Relaxed structures from a DFT study of the solute Au on the (0001) surface of Ru (P63/mmc); unreconstructed, on the vicinal (01-19) surface with terraces 10.5 Å wide on average, between A and B steps in turn, one Au per 8.1 Å of step

They can include metastable forms, forms that only their symmetry keeps from distorting, and reference structures, such as a clean host or a free molecule. Many lattices were held, and may come from another functional.

A slab (1 Au and 138 Ru atoms), relaxed in PBEsol with the first 69 atoms held:
139
Lattice="8.0601 0 0 4.0301 21.3647 0 0 0 24.2" pbc="T T F"
Ru 2.687 12.112 5.488
Ru 5.373 12.112 5.488
Ru 8.06 12.112 5.488
Ru 1.343 1.81 5.565
Ru 4.03 1.81 5.565
Ru 6.717 1.81 5.565
Ru 4.03 14.392 5.949
Ru 6.717 14.392 5.949
Ru 9.403 14.392 5.949
Ru 2.687 4.09 6.026
Ru 5.373 4.09 6.026
Ru 8.06 4.09 6.026
Ru 5.373 16.673 6.41
Ru 8.06 16.673 6.41
Ru 10.747 16.673 6.41
Ru 1.343 6.371 6.487
Ru 4.03 6.371 6.487
Ru 6.717 6.371 6.487
Ru 2.687 8.651 6.949
Ru 5.373 8.651 6.949
Ru 8.06 8.651 6.949
Ru 4.03 18.954 6.872
Ru 6.717 18.954 6.872
Ru 9.403 18.954 6.872
Ru 5.373 21.234 7.333
Ru 8.06 21.234 7.333
Ru 10.747 21.234 7.333
Ru 4.03 10.932 7.41
Ru 6.717 10.932 7.41
Ru 9.403 10.932 7.41
Ru 2.687 2.15 7.794
Ru 5.373 2.15 7.794
Ru 8.06 2.15 7.794
Ru 2.687 13.213 7.871
Ru 5.373 13.213 7.871
Ru 8.06 13.213 7.871
Ru 1.343 4.431 8.255
Ru 4.03 4.431 8.255
Ru 6.717 4.431 8.255
Ru 4.03 15.493 8.332
Ru 6.717 15.493 8.332
Ru 9.403 15.493 8.332
Ru 2.687 6.711 8.717
Ru 5.373 6.711 8.717
Ru 8.06 6.711 8.717
Ru 5.373 17.774 8.793
Ru 8.06 17.774 8.793
Ru 10.747 17.774 8.793
Ru 4.03 8.992 9.178
Ru 6.717 8.992 9.178
Ru 9.403 8.992 9.178
Ru 4.03 20.054 9.255
Ru 6.717 20.054 9.255
Ru 9.403 20.054 9.255
Ru 2.687 11.272 9.639
Ru 5.373 11.272 9.639
Ru 8.06 11.272 9.639
Ru 1.343 0.97 9.716
Ru 4.03 0.97 9.716
Ru 6.717 0.97 9.716
Ru 4.03 13.553 10.1
Ru 6.717 13.553 10.1
Ru 9.403 13.553 10.1
Ru 2.687 3.251 10.177
Ru 5.373 3.251 10.177
Ru 8.06 3.251 10.177
Ru 5.373 15.834 10.562
Ru 8.06 15.834 10.562
Ru 10.747 15.834 10.562
Ru 1.343 5.531 10.637
Ru 4.03 5.531 10.638
Ru 6.717 5.531 10.638
Ru 4.029 18.122 11.012
Ru 6.718 18.122 11.012
Ru 9.403 18.122 11.019
Ru 2.686 7.821 11.092
Ru 5.373 7.823 11.091
Ru 8.061 7.821 11.092
Ru 5.373 20.414 11.486
Ru 8.056 20.408 11.493
Ru 10.751 20.408 11.493
Ru 4.029 10.114 11.558
Ru 6.718 10.114 11.558
Ru 9.403 10.117 11.559
Ru 2.68 1.317 11.966
Ru 5.373 1.322 11.965
Ru 8.066 1.317 11.966
Ru 2.686 12.381 12.035
Ru 5.373 12.38 12.034
Ru 8.061 12.381 12.035
Ru 1.343 3.588 12.43
Ru 4.028 3.592 12.423
Ru 6.718 3.592 12.423
Ru 4.031 14.654 12.512
Ru 6.716 14.654 12.512
Ru 9.403 14.654 12.512
Ru 2.685 5.869 12.878
Ru 5.373 5.866 12.876
Ru 8.062 5.869 12.878
Ru 5.373 16.923 12.947
Ru 8.059 16.928 12.948
Ru 10.748 16.928 12.948
Ru 4.03 8.142 13.32
Ru 6.716 8.142 13.32
Ru 9.403 8.143 13.323
Ru 4.028 19.214 13.401
Ru 6.719 19.214 13.401
Ru 9.403 19.212 13.411
Ru 2.687 10.467 13.823
Ru 5.373 10.464 13.823
Ru 8.06 10.467 13.823
Ru 1.343 0.162 13.866
Ru 4.002 0.167 13.851
Ru 6.744 0.167 13.851
Ru 4.031 12.739 14.204
Ru 6.715 12.739 14.204
Ru 9.403 12.739 14.203
Ru 2.68 2.436 14.274
Ru 8.067 2.436 14.274
Ru 5.373 2.459 14.291
Ru 5.373 14.982 14.647
Ru 8.059 14.992 14.648
Ru 10.747 14.992 14.648
Ru 1.343 4.703 14.727
Ru 4.029 4.696 14.726
Ru 6.718 4.696 14.726
Ru 4.033 17.314 15.102
Ru 6.714 17.314 15.102
Ru 9.403 17.303 15.103
Ru 2.685 7.015 15.164
Ru 5.373 7.014 15.16
Ru 8.062 7.015 15.164
Ru 8.06 19.447 15.529
Ru 10.747 19.447 15.529
Ru 5.373 19.47 15.505
Ru 4.03 9.17 15.583
Ru 6.717 9.17 15.583
Ru 9.403 9.172 15.586
Au 5.373 0.39 16.144

A slab (1 Au and 138 Ru atoms), relaxed in PBEsol with the first 69 atoms held:
139
Lattice="8.0601 0 0 4.0301 21.3647 0 0 0 24.2" pbc="T T F"
Ru 2.687 12.112 5.488
Ru 5.373 12.112 5.488
Ru 8.06 12.112 5.488
Ru 1.343 1.81 5.565
Ru 4.03 1.81 5.565
Ru 6.717 1.81 5.565
Ru 4.03 14.392 5.949
Ru 6.717 14.392 5.949
Ru 9.403 14.392 5.949
Ru 2.687 4.09 6.026
Ru 5.373 4.09 6.026
Ru 8.06 4.09 6.026
Ru 5.373 16.673 6.41
Ru 8.06 16.673 6.41
Ru 10.747 16.673 6.41
Ru 1.343 6.371 6.487
Ru 4.03 6.371 6.487
Ru 6.717 6.371 6.487
Ru 2.687 8.651 6.949
Ru 5.373 8.651 6.949
Ru 8.06 8.651 6.949
Ru 4.03 18.954 6.872
Ru 6.717 18.954 6.872
Ru 9.403 18.954 6.872
Ru 5.373 21.234 7.333
Ru 8.06 21.234 7.333
Ru 10.747 21.234 7.333
Ru 4.03 10.932 7.41
Ru 6.717 10.932 7.41
Ru 9.403 10.932 7.41
Ru 2.687 2.15 7.794
Ru 5.373 2.15 7.794
Ru 8.06 2.15 7.794
Ru 2.687 13.213 7.871
Ru 5.373 13.213 7.871
Ru 8.06 13.213 7.871
Ru 1.343 4.431 8.255
Ru 4.03 4.431 8.255
Ru 6.717 4.431 8.255
Ru 4.03 15.493 8.332
Ru 6.717 15.493 8.332
Ru 9.403 15.493 8.332
Ru 2.687 6.711 8.717
Ru 5.373 6.711 8.717
Ru 8.06 6.711 8.717
Ru 5.373 17.774 8.793
Ru 8.06 17.774 8.793
Ru 10.747 17.774 8.793
Ru 4.03 8.992 9.178
Ru 6.717 8.992 9.178
Ru 9.403 8.992 9.178
Ru 4.03 20.054 9.255
Ru 6.717 20.054 9.255
Ru 9.403 20.054 9.255
Ru 2.687 11.272 9.639
Ru 5.373 11.272 9.639
Ru 8.06 11.272 9.639
Ru 1.343 0.97 9.716
Ru 4.03 0.97 9.716
Ru 6.717 0.97 9.716
Ru 4.03 13.553 10.1
Ru 6.717 13.553 10.1
Ru 9.403 13.553 10.1
Ru 2.687 3.251 10.177
Ru 5.373 3.251 10.177
Ru 8.06 3.251 10.177
Ru 5.373 15.834 10.562
Ru 8.06 15.834 10.562
Ru 10.747 15.834 10.562
Ru 1.342 5.531 10.642
Ru 4.031 5.531 10.642
Ru 6.717 5.53 10.635
Ru 4.029 18.119 11.009
Ru 6.717 18.12 11.01
Ru 9.405 18.119 11.009
Ru 2.687 7.819 11.097
Ru 5.372 7.822 11.091
Ru 8.061 7.822 11.091
Ru 5.373 20.414 11.497
Ru 8.06 20.414 11.497
Ru 10.747 20.412 11.496
Ru 4.03 10.115 11.558
Ru 6.717 10.116 11.557
Ru 9.403 10.115 11.558
Ru 2.687 1.3 11.962
Ru 5.373 1.311 11.967
Ru 8.06 1.311 11.967
Ru 2.687 12.381 12.036
Ru 5.372 12.378 12.035
Ru 8.061 12.378 12.035
Ru 1.342 3.585 12.419
Ru 4.032 3.585 12.419
Ru 6.717 3.583 12.428
Ru 4.03 14.652 12.513
Ru 6.717 14.654 12.512
Ru 9.403 14.652 12.513
Ru 2.687 5.869 12.872
Ru 5.382 5.868 12.881
Ru 8.051 5.868 12.881
Ru 5.373 16.925 12.941
Ru 8.06 16.925 12.941
Ru 10.747 16.924 12.943
Ru 4.031 8.142 13.322
Ru 6.717 8.143 13.322
Ru 9.402 8.142 13.322
Ru 4.031 19.209 13.394
Ru 6.717 19.21 13.396
Ru 9.403 19.209 13.394
Ru 2.687 10.466 13.823
Ru 5.372 10.467 13.827
Ru 8.062 10.467 13.827
Ru 1.343 0.156 13.879
Ru 4.031 0.156 13.879
Ru 6.717 0.158 13.883
Ru 4.031 12.738 14.204
Ru 6.717 12.738 14.202
Ru 9.402 12.738 14.204
Ru 2.687 2.405 14.268
Ru 5.375 2.424 14.271
Ru 8.058 2.424 14.271
Ru 5.375 14.993 14.648
Ru 8.059 14.993 14.648
Ru 1.326 4.7 14.732
Ru 4.047 4.7 14.732
Ru 6.717 4.687 14.722
Ru 10.747 14.993 14.651
Ru 4.029 17.306 15.097
Ru 6.717 17.306 15.097
Ru 9.404 17.306 15.097
Ru 2.687 7.013 15.16
Ru 5.372 7.019 15.16
Ru 8.061 7.019 15.16
Ru 5.373 19.46 15.498
Ru 8.061 19.46 15.498
Ru 10.747 19.464 15.496
Ru 4.031 9.171 15.585
Ru 6.717 9.172 15.587
Ru 9.403 9.171 15.585
Au 2.687 3.509 16.701

A slab (1 Au and 138 Ru atoms), relaxed in PBEsol with the first 69 atoms held:
139
Lattice="8.0601 0 0 4.0301 21.3647 0 0 0 24.2" pbc="T T F"
Ru 2.687 12.112 5.488
Ru 5.373 12.112 5.488
Ru 8.06 12.112 5.488
Ru 1.343 1.81 5.565
Ru 4.03 1.81 5.565
Ru 6.717 1.81 5.565
Ru 4.03 14.392 5.949
Ru 6.717 14.392 5.949
Ru 9.403 14.392 5.949
Ru 2.687 4.09 6.026
Ru 5.373 4.09 6.026
Ru 8.06 4.09 6.026
Ru 5.373 16.673 6.41
Ru 8.06 16.673 6.41
Ru 10.747 16.673 6.41
Ru 1.343 6.371 6.487
Ru 4.03 6.371 6.487
Ru 6.717 6.371 6.487
Ru 2.687 8.651 6.949
Ru 5.373 8.651 6.949
Ru 8.06 8.651 6.949
Ru 4.03 18.954 6.872
Ru 6.717 18.954 6.872
Ru 9.403 18.954 6.872
Ru 5.373 21.234 7.333
Ru 8.06 21.234 7.333
Ru 10.747 21.234 7.333
Ru 4.03 10.932 7.41
Ru 6.717 10.932 7.41
Ru 9.403 10.932 7.41
Ru 2.687 2.15 7.794
Ru 5.373 2.15 7.794
Ru 8.06 2.15 7.794
Ru 2.687 13.213 7.871
Ru 5.373 13.213 7.871
Ru 8.06 13.213 7.871
Ru 1.343 4.431 8.255
Ru 4.03 4.431 8.255
Ru 6.717 4.431 8.255
Ru 4.03 15.493 8.332
Ru 6.717 15.493 8.332
Ru 9.403 15.493 8.332
Ru 2.687 6.711 8.717
Ru 5.373 6.711 8.717
Ru 8.06 6.711 8.717
Ru 5.373 17.774 8.793
Ru 8.06 17.774 8.793
Ru 10.747 17.774 8.793
Ru 4.03 8.992 9.178
Ru 6.717 8.992 9.178
Ru 9.403 8.992 9.178
Ru 4.03 20.054 9.255
Ru 6.717 20.054 9.255
Ru 9.403 20.054 9.255
Ru 2.687 11.272 9.639
Ru 5.373 11.272 9.639
Ru 8.06 11.272 9.639
Ru 1.343 0.97 9.716
Ru 4.03 0.97 9.716
Ru 6.717 0.97 9.716
Ru 4.03 13.553 10.1
Ru 6.717 13.553 10.1
Ru 9.403 13.553 10.1
Ru 2.687 3.251 10.177
Ru 5.373 3.251 10.177
Ru 8.06 3.251 10.177
Ru 5.373 15.834 10.562
Ru 8.06 15.834 10.562
Ru 10.747 15.834 10.562
Ru 1.343 5.53 10.636
Ru 4.03 5.53 10.636
Ru 6.717 5.53 10.636
Ru 4.027 18.12 11.009
Ru 6.719 18.12 11.009
Ru 9.403 18.122 11.01
Ru 2.686 7.819 11.093
Ru 5.373 7.82 11.091
Ru 8.061 7.819 11.093
Ru 5.373 20.415 11.493
Ru 8.06 20.415 11.495
Ru 10.747 20.415 11.495
Ru 4.029 10.112 11.559
Ru 6.718 10.112 11.559
Ru 9.403 10.112 11.559
Ru 2.686 1.311 11.967
Ru 5.373 1.31 11.966
Ru 8.061 1.311 11.967
Ru 2.69 12.374 12.035
Ru 8.057 12.374 12.035
Ru 5.373 12.377 12.053
Ru 1.343 3.586 12.425
Ru 4.029 3.586 12.425
Ru 6.718 3.586 12.425
Ru 4.037 14.655 12.51
Ru 6.71 14.655 12.51
Ru 9.403 14.654 12.505
Ru 2.687 5.863 12.876
Ru 5.373 5.863 12.875
Ru 8.06 5.863 12.876
Ru 5.373 16.929 12.938
Ru 8.058 16.933 12.942
Ru 10.749 16.933 12.942
Ru 4.031 8.136 13.318
Ru 6.716 8.136 13.318
Ru 9.403 8.137 13.321
Ru 4.033 19.216 13.397
Ru 6.714 19.216 13.397
Ru 9.403 19.209 13.403
Ru 2.689 10.462 13.822
Ru 5.373 10.458 13.822
Ru 8.057 10.462 13.822
Ru 1.343 0.164 13.883
Ru 4.03 0.161 13.883
Ru 6.717 0.161 13.883
Ru 4.041 12.73 14.205
Ru 6.706 12.73 14.205
Ru 9.403 12.717 14.193
Ru 2.687 2.428 14.272
Ru 5.373 2.428 14.271
Ru 8.06 2.428 14.272
Ru 5.373 14.998 14.643
Ru 1.343 4.693 14.726
Ru 4.03 4.691 14.725
Ru 6.716 4.691 14.725
Ru 8.045 15.011 14.651
Ru 10.762 15.011 14.651
Ru 4.031 17.314 15.094
Ru 6.716 17.314 15.094
Ru 9.403 17.324 15.101
Ru 2.686 7.01 15.162
Ru 5.373 7.008 15.16
Ru 8.061 7.01 15.162
Ru 5.373 19.468 15.503
Ru 8.056 19.474 15.501
Ru 10.751 19.474 15.501
Ru 4.029 9.166 15.581
Ru 6.718 9.166 15.581
Ru 9.403 9.168 15.585
Au 9.403 13.818 16.613
